Relaxed structures from a DFT study of Mn on Ru's site at the basal ⟨a⟩ edge dislocation in Ru (P63/mmc)

They can include metastable forms and reference structures, such as a clean host or a free molecule. Learned potentials proposed many of the starting structures, and made any amorphous part.

The defect in the dipole's cell (MnRu743, net moment 0.8 μB), relaxed in PBEsol with the first 500 atoms held:
744
Lattice="41.8698 0 0 0.0729 25.5336 2.3305 0 0 9.3219" pbc="T T T"
Ru 9.901 5.577 0.554
Ru 4.471 1.298 0.74
Ru 15.733 1.311 0.733
Ru 7.262 1.406 0.698
Ru 10.095 1.443 0.69
Ru 12.938 1.419 0.696
Ru 4.173 5.471 0.749
Ru 16.022 5.474 0.738
Ru 7.103 5.578 0.681
Ru 13.245 5.621 0.669
Ru 35.215 0.752 0.82
Ru 37.989 0.869 0.803
Ru 21.319 1.009 0.784
Ru 40.768 1.008 0.784
Ru 1.676 1.15 0.764
Ru 18.534 1.159 0.763
Ru 29.698 4.915 0.788
Ru 32.416 4.92 0.789
Ru 26.981 4.971 0.786
Ru 35.134 4.976 0.785
Ru 24.264 5.072 0.781
Ru 37.849 5.077 0.781
Ru 21.541 5.201 0.775
Ru 40.57 5.202 0.775
Ru 1.43 5.335 0.768
Ru 18.815 5.339 0.767
Ru 8.628 3.496 1.405
Ru 11.547 3.532 1.365
Ru 0.19 3.17 1.537
Ru 20.036 3.173 1.536
Ru 2.963 3.311 1.514
Ru 17.249 3.324 1.504
Ru 5.788 3.47 1.456
Ru 14.428 3.473 1.461
Ru 31.063 7.032 1.546
Ru 25.691 7.139 1.548
Ru 28.376 7.061 1.546
Ru 33.751 7.065 1.547
Ru 36.436 7.144 1.549
Ru 36.339 11.405 1.531
Ru 38.963 11.541 1.546
Ru 38.817 15.85 1.534
Ru 28.304 2.821 1.577
Ru 31.051 2.791 1.58
Ru 33.801 2.825 1.576
Ru 25.554 2.906 1.566
Ru 36.548 2.911 1.566
Ru 22.799 3.031 1.552
Ru 39.3 3.033 1.553
Ru 23.013 7.254 1.551
Ru 39.115 7.257 1.551
Ru 20.35 7.39 1.56
Ru 41.782 7.389 1.557
Ru 2.553 7.53 1.575
Ru 17.712 7.539 1.58
Ru 5.15 7.698 1.622
Ru 15.136 7.723 1.636
Ru 41.578 11.687 1.561
Ru 2.316 11.837 1.58
Ru 17.971 11.848 1.583
Ru 4.92 11.984 1.602
Ru 15.368 11.998 1.605
Ru 7.533 12.089 1.621
Ru 10.146 12.115 1.636
Ru 12.755 12.094 1.623
Ru 41.43 16 1.55
Ru 2.19 16.139 1.56
Ru 4.835 16.262 1.568
Ru 7.493 16.35 1.574
Ru 15.468 16.273 1.569
Ru 10.153 16.38 1.577
Ru 12.812 16.356 1.575
Ru 7.663 7.888 1.708
Ru 12.62 7.874 1.74
Ru 10.159 7.818 1.769
Ru 11.422 5.6 2.842
Ru 8.68 5.588 2.918
Ru 8.665 1.425 3.028
Ru 11.523 1.447 3.008
Ru 14.332 1.374 3.049
Ru 5.598 5.536 3.048
Ru 36.601 0.806 3.144
Ru 39.378 0.937 3.123
Ru 0.287 1.079 3.105
Ru 19.927 1.083 3.104
Ru 3.072 1.224 3.084
Ru 17.135 1.235 3.081
Ru 5.876 1.366 3.051
Ru 28.34 4.937 3.118
Ru 31.057 4.91 3.119
Ru 33.775 4.941 3.117
Ru 25.622 5.018 3.114
Ru 36.492 5.023 3.114
Ru 22.904 5.135 3.109
Ru 39.209 5.138 3.109
Ru 0.062 5.268 3.103
Ru 20.179 5.269 3.102
Ru 2.804 5.402 3.094
Ru 17.424 5.408 3.087
Ru 14.637 5.551 3.055
Ru 36.386 9.271 3.089
Ru 39.031 9.393 3.096
Ru 41.662 9.532 3.106
Ru 2.405 9.682 3.123
Ru 17.877 9.694 3.126
Ru 38.906 13.695 3.076
Ru 41.514 13.845 3.095
Ru 2.259 13.991 3.11
Ru 4.883 14.128 3.126
Ru 15.413 14.139 3.127
Ru 7.516 14.218 3.138
Ru 12.781 14.225 3.141
Ru 10.149 14.255 3.145
Ru 38.666 18.003 3.083
Ru 41.309 18.143 3.099
Ru 2.106 18.274 3.105
Ru 4.784 18.389 3.108
Ru 15.529 18.399 3.109
Ru 7.47 18.469 3.11
Ru 10.157 18.503 3.111
Ru 12.845 18.476 3.11
Ru 38.25 22.219 3.148
Ru 41.029 22.362 3.119
Ru 1.918 22.499 3.104
Ru 4.67 22.621 3.091
Ru 15.664 22.633 3.09
Ru 7.418 22.709 3.08
Ru 10.166 22.745 3.076
Ru 12.916 22.717 3.08
Ru 33.83 0.711 3.159
Ru 4.992 9.849 3.151
Ru 15.295 9.866 3.158
Ru 7.577 9.971 3.202
Ru 10.145 9.992 3.228
Ru 12.716 9.982 3.209
Ru 10.095 3.496 3.707
Ru 12.965 3.523 3.729
Ru 4.374 3.387 3.818
Ru 15.847 3.402 3.819
Ru 7.219 3.535 3.766
Ru 6.004 24.78 3.836
Ru 14.339 24.794 3.835
Ru 8.776 24.852 3.818
Ru 11.563 24.857 3.816
Ru 29.679 2.797 3.911
Ru 32.426 2.8 3.909
Ru 26.929 2.857 3.902
Ru 35.174 2.863 3.902
Ru 24.178 2.965 3.89
Ru 37.924 2.969 3.89
Ru 21.42 3.101 3.875
Ru 40.679 3.101 3.876
Ru 1.574 3.241 3.858
Ru 18.645 3.248 3.851
Ru 29.719 7.038 3.877
Ru 32.407 7.041 3.877
Ru 35.094 7.098 3.878
Ru 24.351 7.192 3.88
Ru 37.776 7.198 3.88
Ru 21.679 7.32 3.885
Ru 40.451 7.322 3.884
Ru 1.236 7.458 3.894
Ru 19.028 7.463 3.896
Ru 3.858 7.61 3.922
Ru 16.419 7.627 3.931
Ru 37.652 11.47 3.869
Ru 40.271 11.614 3.884
Ru 1.012 11.762 3.901
Ru 3.618 11.914 3.922
Ru 16.671 11.926 3.925
Ru 6.225 12.043 3.942
Ru 14.065 12.057 3.946
Ru 40.121 15.926 3.873
Ru 0.873 16.07 3.886
Ru 3.511 16.205 3.895
Ru 6.163 16.311 3.901
Ru 14.141 16.321 3.902
Ru 8.823 16.374 3.906
Ru 11.482 16.376 3.906
Ru 39.795 20.197 3.889
Ru 0.649 20.329 3.881
Ru 3.369 20.455 3.876
Ru 16.955 20.466 3.876
Ru 6.086 20.557 3.871
Ru 8.803 20.618 3.868
Ru 11.521 20.618 3.868
Ru 14.239 20.567 3.871
Ru 36.747 24.236 3.919
Ru 39.541 24.381 3.892
Ru 0.451 24.524 3.873
Ru 3.228 24.663 3.855
Ru 17.116 24.674 3.852
Ru 6.408 7.809 3.983
Ru 13.884 7.835 4.021
Ru 8.841 12.116 3.961
Ru 11.449 12.112 3.962
Ru 8.9 7.882 4.086
Ru 11.399 7.853 4.086
Ru 10.269 5.571 5.209
Ru 13.051 5.58 5.301
Ru 21.319 1.009 5.445
Ru 40.768 1.008 5.445
Ru 1.677 1.151 5.426
Ru 18.533 1.158 5.423
Ru 4.471 1.296 5.399
Ru 15.732 1.314 5.398
Ru 7.263 1.408 5.362
Ru 10.099 1.441 5.35
Ru 12.938 1.415 5.354
Ru 29.699 4.918 5.45
Ru 32.417 4.917 5.449
Ru 26.981 4.971 5.446
Ru 35.133 4.976 5.447
Ru 24.264 5.072 5.442
Ru 37.85 5.078 5.442
Ru 21.542 5.2 5.436
Ru 40.57 5.203 5.437
Ru 1.424 5.335 5.429
Ru 18.805 5.34 5.428
Ru 4.2 5.466 5.408
Ru 16.055 5.485 5.403
Ru 6.974 5.611 5.356
Ru 35.058 9.222 5.416
Ru 37.711 9.328 5.423
Ru 40.349 9.462 5.431
Ru 1.101 9.605 5.444
Ru 19.177 9.613 5.447
Ru 37.604 13.618 5.395
Ru 40.21 13.77 5.416
Ru 0.951 13.918 5.433
Ru 3.57 14.062 5.449
Ru 39.986 18.074 5.423
Ru 0.77 18.21 5.434
Ru 3.444 18.335 5.437
Ru 6.126 18.435 5.439
Ru 14.188 18.442 5.44
Ru 8.813 18.493 5.441
Ru 11.502 18.498 5.441
Ru 0.54 22.431 5.442
Ru 3.295 22.563 5.428
Ru 17.041 22.574 5.428
Ru 6.044 22.671 5.416
Ru 8.793 22.734 5.408
Ru 11.54 22.739 5.406
Ru 14.29 22.681 5.415
Ru 35.215 0.753 5.481
Ru 37.99 0.869 5.463
Ru 3.703 9.761 5.466
Ru 16.585 9.782 5.469
Ru 6.28 9.925 5.505
Ru 14.003 9.938 5.516
Ru 16.725 14.076 5.45
Ru 6.198 14.183 5.463
Ru 8.833 14.246 5.474
Ru 14.098 14.19 5.466
Ru 11.465 14.251 5.474
Ru 39.644 22.291 5.46
Ru 8.864 9.995 5.552
Ru 11.425 9.997 5.553
Ru 8.654 3.524 6.037
Ru 5.778 3.46 6.131
Ru 11.563 3.492 6.06
Ru 14.411 3.491 6.104
Ru 10.173 24.868 6.145
Ru 28.303 2.821 6.237
Ru 31.052 2.791 6.241
Ru 33.8 2.825 6.238
Ru 25.555 2.905 6.227
Ru 36.549 2.911 6.227
Ru 22.8 3.03 6.213
Ru 39.301 3.033 6.214
Ru 0.189 3.17 6.199
Ru 20.034 3.174 6.195
Ru 2.968 3.313 6.171
Ru 17.253 3.323 6.17
Ru 31.063 7.032 6.207
Ru 25.691 7.139 6.209
Ru 28.375 7.061 6.207
Ru 33.75 7.065 6.208
Ru 36.436 7.144 6.209
Ru 23.013 7.254 6.212
Ru 39.115 7.258 6.212
Ru 20.35 7.39 6.219
Ru 41.782 7.389 6.219
Ru 2.556 7.528 6.234
Ru 17.717 7.541 6.242
Ru 36.338 11.404 6.192
Ru 38.963 11.541 6.207
Ru 41.578 11.687 6.222
Ru 2.316 11.837 6.241
Ru 17.971 11.849 6.244
Ru 38.818 15.85 6.194
Ru 41.43 15.999 6.211
Ru 2.19 16.139 6.221
Ru 4.835 16.262 6.229
Ru 7.493 16.349 6.235
Ru 15.468 16.273 6.23
Ru 10.152 16.38 6.238
Ru 12.812 16.356 6.235
Ru 38.414 20.13 6.224
Ru 41.158 20.264 6.215
Ru 2.01 20.394 6.209
Ru 4.727 20.509 6.204
Ru 15.597 20.52 6.204
Ru 7.445 20.594 6.2
Ru 10.162 20.626 6.198
Ru 12.879 20.6 6.2
Ru 38.146 24.308 6.234
Ru 40.931 24.453 6.213
Ru 1.84 24.595 6.194
Ru 18.507 24.604 6.193
Ru 4.617 24.726 6.174
Ru 15.727 24.736 6.174
Ru 7.388 24.823 6.159
Ru 12.949 24.831 6.153
Ru 5.148 7.696 6.282
Ru 15.139 7.734 6.302
Ru 4.92 11.984 6.263
Ru 15.369 11.998 6.266
Ru 7.533 12.088 6.28
Ru 10.145 12.115 6.297
Ru 12.755 12.094 6.286
Ru 10.139 7.82 6.431
Ru 7.669 7.877 6.381
Ru 12.633 7.89 6.387
Ru 8.727 5.606 7.514
Ru 11.46 5.591 7.553
Ru 3.073 1.223 7.745
Ru 17.135 1.237 7.741
Ru 5.872 1.363 7.715
Ru 8.673 1.441 7.674
Ru 11.529 1.432 7.689
Ru 14.325 1.382 7.705
Ru 5.578 5.539 7.727
Ru 14.614 5.551 7.693
Ru 38.906 13.695 7.737
Ru 38.669 18.001 7.742
Ru 7.418 22.709 7.742
Ru 10.167 22.744 7.737
Ru 12.915 22.716 7.74
Ru 33.826 0.711 7.824
Ru 36.601 0.808 7.803
Ru 39.378 0.937 7.785
Ru 0.286 1.079 7.766
Ru 19.926 1.083 7.765
Ru 28.34 4.937 7.779
Ru 31.057 4.91 7.78
Ru 33.775 4.941 7.779
Ru 25.622 5.018 7.775
Ru 36.492 5.023 7.775
Ru 22.904 5.135 7.77
Ru 39.209 5.138 7.77
Ru 0.06 5.268 7.764
Ru 20.178 5.269 7.763
Ru 2.807 5.401 7.752
Ru 17.427 5.41 7.752
Ru 36.386 9.271 7.75
Ru 39.031 9.393 7.757
Ru 41.662 9.532 7.768
Ru 2.405 9.682 7.783
Ru 17.878 9.694 7.788
Ru 4.992 9.846 7.812
Ru 15.296 9.871 7.82
Ru 41.515 13.844 7.756
Ru 2.259 13.991 7.771
Ru 4.883 14.127 7.786
Ru 15.413 14.14 7.789
Ru 7.516 14.219 7.8
Ru 12.781 14.225 7.801
Ru 10.149 14.255 7.806
Ru 41.309 18.143 7.761
Ru 2.105 18.275 7.767
Ru 4.785 18.389 7.769
Ru 15.53 18.399 7.77
Ru 7.469 18.47 7.771
Ru 10.158 18.503 7.772
Ru 12.845 18.476 7.771
Ru 38.255 22.221 7.804
Ru 41.028 22.362 7.781
Ru 1.919 22.499 7.765
Ru 4.671 22.622 7.751
Ru 15.664 22.633 7.752
Ru 7.572 9.978 7.861
Ru 10.147 9.992 7.889
Ru 12.711 9.979 7.872
Ru 7.233 3.523 8.403
Ru 10.09 3.501 8.373
Ru 12.978 3.547 8.415
Ru 21.419 3.101 8.536
Ru 40.678 3.101 8.538
Ru 1.576 3.241 8.517
Ru 18.647 3.249 8.515
Ru 4.365 3.387 8.488
Ru 15.836 3.402 8.469
Ru 29.719 7.039 8.538
Ru 32.407 7.04 8.538
Ru 35.094 7.1 8.539
Ru 24.351 7.193 8.541
Ru 37.776 7.197 8.541
Ru 21.679 7.32 8.545
Ru 40.451 7.322 8.545
Ru 37.652 11.469 8.53
Ru 40.271 11.614 8.545
Ru 40.12 15.926 8.534
Ru 0.873 16.071 8.547
Ru 39.789 20.197 8.549
Ru 0.649 20.33 8.542
Ru 3.37 20.455 8.537
Ru 16.956 20.466 8.537
Ru 6.086 20.557 8.532
Ru 8.803 20.615 8.529
Ru 11.521 20.622 8.529
Ru 14.238 20.566 8.532
Ru 0.45 24.524 8.534
Ru 3.229 24.663 8.515
Ru 17.116 24.675 8.513
Ru 6.003 24.781 8.498
Ru 8.778 24.85 8.479
Ru 14.338 24.793 8.495
Ru 11.565 24.858 8.479
Ru 29.678 2.797 8.571
Ru 32.425 2.8 8.572
Ru 26.929 2.857 8.563
Ru 35.175 2.863 8.563
Ru 24.178 2.964 8.551
Ru 37.923 2.969 8.551
Ru 1.237 7.458 8.554
Ru 19.03 7.463 8.559
Ru 3.858 7.607 8.583
Ru 16.42 7.631 8.595
Ru 1.012 11.762 8.562
Ru 3.618 11.912 8.583
Ru 16.671 11.928 8.587
Ru 6.224 12.047 8.604
Ru 8.841 12.112 8.62
Ru 11.449 12.118 8.625
Ru 14.064 12.053 8.607
Ru 3.511 16.204 8.556
Ru 6.163 16.312 8.562
Ru 14.141 16.32 8.564
Ru 8.823 16.373 8.567
Ru 11.483 16.377 8.567
Ru 36.747 24.234 8.578
Ru 39.541 24.382 8.554
Ru 6.411 7.811 8.66
Ru 13.888 7.837 8.66
Ru 8.905 7.877 8.739
Ru 11.405 7.865 8.753
Ru 35.058 9.221 10.077
Ru 37.71 9.328 10.084
Ru 40.349 9.461 10.092
Ru 1.102 9.605 10.105
Ru 19.177 9.613 10.107
Ru 3.701 9.763 10.126
Ru 16.581 9.779 10.133
Ru 37.604 13.62 10.057
Ru 40.21 13.77 10.077
Ru 0.951 13.918 10.094
Ru 3.57 14.063 10.11
Ru 16.725 14.075 10.112
Ru 6.198 14.181 10.124
Ru 8.833 14.248 10.134
Ru 11.465 14.249 10.136
Ru 14.098 14.192 10.126
Ru 39.985 18.074 10.086
Ru 0.77 18.21 10.094
Ru 3.444 18.335 10.098
Ru 6.126 18.434 10.101
Ru 14.188 18.444 10.101
Ru 8.813 18.495 10.102
Ru 11.502 18.497 10.102
Ru 39.642 22.291 10.123
Ru 0.54 22.431 10.102
Ru 3.295 22.563 10.089
Ru 17.041 22.575 10.089
Ru 6.044 22.671 10.077
Ru 8.793 22.735 10.068
Ru 11.541 22.739 10.069
Ru 14.289 22.68 10.076
Ru 6.283 9.923 10.167
Ru 14.004 9.938 10.177
Ru 8.863 10.001 10.21
Ru 11.424 9.991 10.218
Ru 4.617 24.724 10.837
Ru 15.725 24.739 10.833
Ru 7.392 24.823 10.816
Ru 12.953 24.833 10.817
Ru 10.167 24.869 10.807
Ru 38.411 20.131 10.888
Ru 41.159 20.264 10.876
Ru 2.01 20.394 10.87
Ru 4.728 20.509 10.865
Ru 15.597 20.52 10.865
Ru 7.445 20.593 10.861
Ru 10.162 20.626 10.859
Ru 12.88 20.6 10.861
Ru 38.145 24.309 10.896
Ru 40.932 24.453 10.874
Ru 1.84 24.595 10.855
Ru 18.506 24.604 10.854
Ru 26.881 0.742 0.822
Ru 29.653 0.676 0.839
Ru 32.441 0.685 0.838
Ru 24.104 0.861 0.804
Ru 31.06 15.549 1.424
Ru 28.496 15.568 1.437
Ru 28.439 11.31 1.516
Ru 31.071 11.282 1.511
Ru 33.705 11.316 1.517
Ru 25.808 11.398 1.528
Ru 23.186 11.536 1.546
Ru 33.64 15.559 1.455
Ru 25.933 15.675 1.491
Ru 36.224 15.689 1.504
Ru 23.35 15.847 1.532
Ru 20.576 11.691 1.563
Ru 20.741 16.005 1.551
Ru 18.113 16.15 1.562
Ru 28.557 17.662 2.89
Ru 31.063 17.711 2.883
Ru 33.541 17.66 2.932
Ru 28.463 13.443 3.029
Ru 31.072 13.424 3.018
Ru 33.685 13.449 3.036
Ru 26.074 17.783 3.015
Ru 36.067 17.837 3.036
Ru 25.493 0.799 3.143
Ru 22.713 0.934 3.125
Ru 28.409 9.182 3.082
Ru 31.068 9.156 3.079
Ru 33.728 9.186 3.083
Ru 25.753 9.265 3.088
Ru 23.109 9.389 3.096
Ru 20.483 9.535 3.108
Ru 25.852 13.534 3.052
Ru 36.299 13.55 3.054
Ru 23.25 13.689 3.074
Ru 20.646 13.848 3.095
Ru 18.035 14.001 3.112
Ru 23.506 17.996 3.083
Ru 20.873 18.148 3.101
Ru 18.209 18.285 3.107
Ru 21.189 22.364 3.124
Ru 18.42 22.508 3.105
Ru 28.27 0.703 3.165
Ru 31.046 0.668 3.172
Ru 26.815 22.029 3.211
Ru 35.442 22.074 3.186
Ru 23.973 22.21 3.151
Ru 29.663 22.046 3.26
Ru 32.567 22.01 3.28
Ru 29.756 11.287 3.843
Ru 32.387 11.292 3.842
Ru 29.788 15.549 3.757
Ru 32.351 15.543 3.762
Ru 27.215 15.6 3.8
Ru 34.936 15.611 3.812
Ru 27.032 7.095 3.877
Ru 27.123 11.35 3.851
Ru 35.022 11.352 3.854
Ru 24.495 11.462 3.868
Ru 21.88 11.613 3.885
Ru 19.273 11.769 3.904
Ru 24.633 15.752 3.853
Ru 37.516 15.772 3.851
Ru 22.045 15.925 3.873
Ru 19.428 16.079 3.888
Ru 16.793 16.215 3.896
Ru 25.169 20.045 3.917
Ru 37.02 20.066 3.91
Ru 22.42 20.198 3.892
Ru 19.68 20.338 3.883
Ru 25.492 24.218 3.921
Ru 22.688 24.378 3.896
Ru 19.901 24.529 3.873
Ru 34.247 19.922 3.961
Ru 28.198 19.957 4.039
Ru 28.279 24.117 3.965
Ru 31.123 24.094 3.968
Ru 33.955 24.125 3.955
Ru 30.959 19.962 4.11
Ru 29.806 17.691 5.226
Ru 32.308 17.654 5.225
Ru 27.333 17.697 5.29
Ru 34.805 17.726 5.334
Ru 27.08 9.217 5.415
Ru 29.738 9.162 5.41
Ru 32.398 9.162 5.411
Ru 24.429 9.324 5.422
Ru 21.794 9.46 5.431
Ru 29.77 13.427 5.352
Ru 32.377 13.421 5.355
Ru 27.155 13.48 5.373
Ru 34.995 13.492 5.375
Ru 24.551 13.613 5.396
Ru 21.949 13.769 5.416
Ru 19.341 13.926 5.435
Ru 24.807 17.91 5.393
Ru 37.359 17.922 5.395
Ru 22.197 18.075 5.424
Ru 19.544 18.219 5.435
Ru 16.871 18.346 5.439
Ru 19.801 22.438 5.444
Ru 26.88 0.741 5.483
Ru 29.655 0.678 5.502
Ru 32.442 0.683 5.5
Ru 24.105 0.861 5.466
Ru 25.382 22.129 5.502
Ru 36.845 22.145 5.5
Ru 22.579 22.289 5.469
Ru 28.257 22.015 5.593
Ru 31.132 22.04 5.609
Ru 34.004 22 5.55
Ru 31.07 15.546 6.087
Ru 28.501 15.553 6.103
Ru 33.639 15.564 6.114
Ru 28.44 11.314 6.175
Ru 31.071 11.282 6.171
Ru 33.705 11.318 6.178
Ru 25.808 11.398 6.191
Ru 23.186 11.538 6.206
Ru 20.576 11.691 6.224
Ru 25.927 15.672 6.166
Ru 36.227 15.685 6.166
Ru 23.346 15.844 6.195
Ru 20.74 16.004 6.212
Ru 18.112 16.15 6.223
Ru 23.803 20.128 6.233
Ru 21.044 20.269 6.218
Ru 18.318 20.404 6.21
Ru 24.088 24.3 6.238
Ru 21.293 24.455 6.214
Ru 26.593 19.977 6.27
Ru 35.622 19.997 6.27
Ru 29.699 24.086 6.312
Ru 32.556 24.11 6.29
Ru 26.889 24.16 6.272
Ru 35.344 24.168 6.267
Ru 32.556 19.948 6.396
Ru 29.815 19.94 6.469
Ru 31.053 17.728 7.539
Ru 33.551 17.647 7.612
Ru 28.598 17.653 7.571
Ru 28.409 9.181 7.743
Ru 31.068 9.157 7.74
Ru 33.728 9.186 7.744
Ru 25.752 9.266 7.749
Ru 28.465 13.441 7.695
Ru 31.073 13.422 7.68
Ru 33.686 13.447 7.696
Ru 25.854 13.542 7.716
Ru 36.3 13.55 7.715
Ru 23.252 13.691 7.737
Ru 26.1 17.824 7.717
Ru 36.066 17.835 7.696
Ru 23.515 18 7.743
Ru 28.266 0.702 7.823
Ru 31.051 0.665 7.832
Ru 25.495 0.796 7.807
Ru 22.714 0.933 7.786
Ru 23.109 9.389 7.757
Ru 20.483 9.535 7.768
Ru 20.647 13.849 7.757
Ru 18.035 14.002 7.773
Ru 20.875 18.149 7.761
Ru 18.209 18.285 7.768
Ru 23.973 22.211 7.817
Ru 21.187 22.365 7.784
Ru 18.42 22.508 7.767
Ru 32.596 22.039 7.911
Ru 26.807 22.054 7.864
Ru 35.432 22.064 7.861
Ru 29.665 21.993 7.958
Ru 29.794 15.549 8.42
Ru 32.352 15.535 8.429
Ru 27.032 7.094 8.539
Ru 27.123 11.347 8.513
Ru 29.756 11.29 8.502
Ru 32.387 11.29 8.505
Ru 35.022 11.354 8.515
Ru 24.496 11.464 8.528
Ru 21.88 11.614 8.546
Ru 27.217 15.615 8.478
Ru 34.934 15.612 8.472
Ru 24.643 15.764 8.51
Ru 37.518 15.77 8.513
Ru 22.047 15.928 8.535
Ru 19.43 16.078 8.548
Ru 19.682 20.338 8.544
Ru 19.901 24.529 8.534
Ru 19.273 11.77 8.564
Ru 16.793 16.216 8.558
Ru 34.118 19.958 8.635
Ru 25.202 20.062 8.584
Ru 37.047 20.06 8.569
Ru 22.408 20.198 8.553
Ru 28.283 24.115 8.624
Ru 31.122 24.087 8.627
Ru 33.958 24.129 8.62
Ru 25.491 24.219 8.588
Ru 22.687 24.377 8.556
Ru 27.948 19.857 8.676
Ru 31.333 19.957 8.764
Ru 29.74 17.695 9.876
Ru 32.287 17.658 9.898
Ru 29.767 13.419 10.012
Ru 32.376 13.425 10.019
Ru 27.156 13.486 10.034
Ru 34.995 13.488 10.036
Mn 27.315 17.649 9.983
Ru 34.793 17.726 9.976
Ru 24.846 17.915 10.043
Ru 27.08 9.22 10.075
Ru 29.738 9.161 10.071
Ru 32.398 9.163 10.072
Ru 24.429 9.323 10.082
Ru 21.793 9.461 10.093
Ru 24.551 13.61 10.053
Ru 21.95 13.771 10.077
Ru 19.342 13.926 10.096
Ru 37.358 17.925 10.057
Ru 22.201 18.076 10.082
Ru 19.548 18.218 10.096
Ru 16.871 18.346 10.1
Ru 22.576 22.287 10.127
Ru 19.804 22.438 10.106
Ru 28.243 21.976 10.223
Ru 33.989 22.012 10.236
Ru 25.403 22.122 10.18
Ru 36.853 22.145 10.153
Ru 31.136 22.033 10.265
Ru 26.644 19.931 10.941
Ru 35.639 19.993 10.912
Ru 23.801 20.122 10.892
Ru 21.048 20.268 10.88
Ru 18.318 20.404 10.87
Ru 26.899 24.15 10.937
Ru 29.69 24.1 10.95
Ru 35.347 24.171 10.926
Ru 24.089 24.295 10.899
Ru 21.295 24.454 10.875
Ru 32.547 24.093 10.966
Ru 29.773 19.945 11.091
Ru 32.52 19.93 11.115
